Relaxed structures: Pm-3m YPt3(100) on Fm-3m Co2FeGa(100)

1 cell of YPt3(100) on 1 of Co2FeGa(100), with [001] along [011]; the film is strained by −2.2% and −2.2% in the plane and +2.3% along its normal. The learned potential PET-MAD placed the film on the substrate, for up to three pairs of terminations. DFT then relaxed up to 6 Å on each side of the interface, with the rest of the substrate held and the rest of the film rigid, and the same atoms of each slab alone.

The interface (10 Co, 5 Fe, 5 Ga, 9 Pt and 3 Y atoms), relaxed in r2SCAN+rVV10:
32
Lattice="3.9973 0 0 0 3.9973 0 0 0 38.4" pbc="T T F"
Co 1.999 0 6.596
Co 0 1.999 6.596
Fe 0 0 8.009
Ga 1.999 1.999 8.009
Co 1.999 0 9.423
Co 0 1.999 9.423
Ga 0 0 10.836
Fe 1.999 1.999 10.836
Co 1.999 0 12.249
Co 0 1.999 12.249
Fe 0 0 13.662
Ga 1.999 1.999 13.662
Co 1.999 0 15.091
Co 0 1.998 15.091
Ga 0 0 16.499
Fe 1.998 1.999 16.499
Co 1.999 0.001 17.951
Co 3.997 1.998 17.951
Fe 0 0 19.322
Ga 1.998 1.999 19.37
Pt 1.998 0.001 21.021
Pt 3.996 1.999 21.021
Pt 3.996 0.001 23.17
Y 1.997 2 23.204
Pt 1.997 0.001 25.27
Pt 3.996 2 25.27
Pt 3.996 0.002 27.345
Y 1.997 1.999 27.374
Pt 1.997 0.001 29.475
Pt 3.994 2 29.476
Pt 3.994 3.997 31.421
Y 1.995 1.999 31.768

The strained slab of Pm-3m YPt3(100) alone (9 Pt and 3 Y atoms), relaxed in r2SCAN+rVV10:
12
Lattice="3.9973 0 0 0 3.9973 0 0 0 24" pbc="T T F"
Pt 1.994 0.003 6.71
Pt 3.993 2.001 6.71
Pt 3.993 0.003 8.72
Y 1.994 2.002 8.687
Pt 1.994 0.004 10.801
Pt 3.993 2.002 10.801
Pt 3.993 0.005 12.869
Y 1.995 2.002 12.898
Pt 1.995 0.004 14.999
Pt 3.992 2.003 15.001
Pt 3.992 0.002 16.945
Y 1.993 2.001 17.292

The interface (10 Co, 5 Fe, 5 Ga, 9 Pt and 3 Y atoms), relaxed in r2SCAN+rVV10:
32
Lattice="3.9973 0 0 0 3.9973 0 0 0 38.4" pbc="T T F"
Ga 0 0 6.661
Fe 1.999 1.999 6.661
Co 1.999 0 8.074
Co 0 1.999 8.074
Fe 0 0 9.487
Ga 1.999 1.999 9.487
Co 1.999 0 10.9
Co 0 1.999 10.9
Ga 0 0 12.314
Fe 1.999 1.999 12.314
Co 1.999 0 13.727
Co 0 1.999 13.727
Fe 0 0 15.137
Ga 1.999 1.999 15.129
Co 1.999 0 16.561
Co 0.001 1.999 16.56
Ga 0.001 0 17.945
Fe 1.999 1.999 17.976
Co 2 0 19.417
Co 0.001 1.999 19.395
Pt 0.001 0 21.067
Pt 2 1.999 21.057
Pt 2 0 23.162
Y 0.002 1.998 23.215
Pt 2.001 1.998 25.27
Pt 0.002 3.997 25.27
Pt 2.001 0.001 27.344
Y 0.002 1.997 27.373
Pt 1.999 1.999 29.475
Pt 0.003 3.996 29.474
Pt 1.999 3.995 31.419
Y 0 1.997 31.767
